Relaxed structures: Ru(0001) on TaC(110) (rock salt structure)

The metal film is strained to fit the substrate, and the learned potential PET-MAD placed it. DFT then relaxed the substrate's upper half and the film's two nearest planes, with the rest of the film rigid.

The substrate's slab alone (36 C and 36 Ta atoms), relaxed in r2SCAN+rVV10:
72
Lattice="0 4.4543 0 -18.8978 0 0 0 0 27.694" pbc="T T F"
C -15.748 2.229 5.5
C -12.598 2.229 5.5
C -9.448 2.229 5.5
C -6.299 2.229 5.5
C -3.149 2.229 5.5
C 0 2.229 5.5
Ta -15.748 0.002 5.689
Ta -12.598 0.002 5.689
Ta -9.448 0.002 5.689
Ta -6.299 0.002 5.689
Ta -3.149 0.002 5.689
Ta 0 0.002 5.689
Ta -17.322 2.229 6.974
Ta -14.173 2.229 6.974
Ta -11.023 2.229 6.974
Ta -7.873 2.229 6.974
Ta -4.724 2.229 6.974
Ta -1.574 2.229 6.974
C -17.323 0.002 7.067
C -14.173 0.002 7.067
C -11.023 0.002 7.067
C -7.874 0.002 7.067
C -4.724 0.002 7.067
C -1.574 0.002 7.067
Ta -15.748 0 8.652
Ta -12.599 0 8.652
Ta -9.449 0 8.652
Ta -6.299 0 8.652
Ta -3.15 0 8.652
Ta 0 0 8.652
C -15.748 2.227 8.652
C -12.599 2.227 8.652
C -9.449 2.227 8.652
C -6.299 2.227 8.652
C -3.15 2.227 8.652
C 0 2.227 8.652
C -17.323 4.453 10.23
C -14.173 4.453 10.23
C -11.024 4.453 10.23
C -7.874 4.453 10.23
C -4.724 4.453 10.23
C -1.575 4.453 10.23
Ta -17.323 2.226 10.256
Ta -14.174 2.226 10.256
Ta -11.024 2.226 10.256
Ta -7.874 2.226 10.256
Ta -4.725 2.226 10.256
Ta -1.575 2.226 10.256
C -15.748 2.227 11.825
C -12.599 2.227 11.825
C -9.449 2.227 11.825
C -6.299 2.227 11.825
C -3.15 2.227 11.825
C 0 2.227 11.825
Ta -15.748 0 11.908
Ta -12.599 0 11.908
Ta -9.449 0 11.908
Ta -6.299 0 11.908
Ta -3.15 0 11.908
Ta 0 0 11.908
Ta -17.323 2.227 13.203
Ta -14.174 2.227 13.203
Ta -11.024 2.227 13.203
Ta -7.874 2.227 13.203
Ta -4.725 2.227 13.203
Ta -1.575 2.227 13.203
C -17.323 4.454 13.389
C -14.174 4.454 13.389
C -11.024 4.454 13.389
C -7.874 4.454 13.389
C -4.725 4.454 13.389
C -1.575 4.454 13.389

The strained film alone (56 Ru atoms), relaxed in r2SCAN+rVV10:
56
Lattice="0 4.4543 0 -18.8978 0 0 0 0 27.694" pbc="T T F"
Ru -17.25 2.134 15.691
Ru -14.55 2.134 15.691
Ru -11.85 2.134 15.691
Ru -9.151 2.134 15.691
Ru -6.451 2.134 15.691
Ru -3.751 2.134 15.691
Ru -1.051 2.134 15.691
Ru -18.599 4.361 15.691
Ru -15.9 4.361 15.691
Ru -13.2 4.361 15.691
Ru -10.5 4.361 15.691
Ru -7.801 4.361 15.691
Ru -5.101 4.361 15.691
Ru -2.401 4.361 15.691
Ru -17.25 0.624 17.778
Ru -14.55 0.624 17.778
Ru -11.85 0.624 17.778
Ru -9.15 0.624 17.778
Ru -6.451 0.624 17.778
Ru -3.751 0.624 17.778
Ru -1.051 0.624 17.778
Ru -18.599 2.851 17.778
Ru -15.9 2.851 17.778
Ru -13.2 2.851 17.778
Ru -10.5 2.851 17.778
Ru -7.801 2.851 17.778
Ru -5.101 2.851 17.778
Ru -2.401 2.851 17.778
Ru -17.249 2.138 19.931
Ru -14.549 2.138 19.931
Ru -11.85 2.138 19.931
Ru -9.15 2.138 19.931
Ru -6.45 2.138 19.931
Ru -3.751 2.138 19.931
Ru -1.051 2.138 19.931
Ru -18.599 4.365 19.931
Ru -15.899 4.365 19.931
Ru -13.2 4.365 19.931
Ru -10.5 4.365 19.931
Ru -7.8 4.365 19.931
Ru -5.1 4.365 19.931
Ru -2.401 4.365 19.931
Ru -17.249 0.653 22.059
Ru -14.549 0.653 22.059
Ru -11.85 0.653 22.059
Ru -9.15 0.653 22.059
Ru -6.45 0.653 22.059
Ru -3.751 0.653 22.059
Ru -1.051 0.653 22.059
Ru -18.599 2.88 22.059
Ru -15.899 2.88 22.059
Ru -13.2 2.88 22.059
Ru -10.5 2.88 22.059
Ru -7.8 2.88 22.059
Ru -5.1 2.88 22.059
Ru -2.401 2.88 22.059
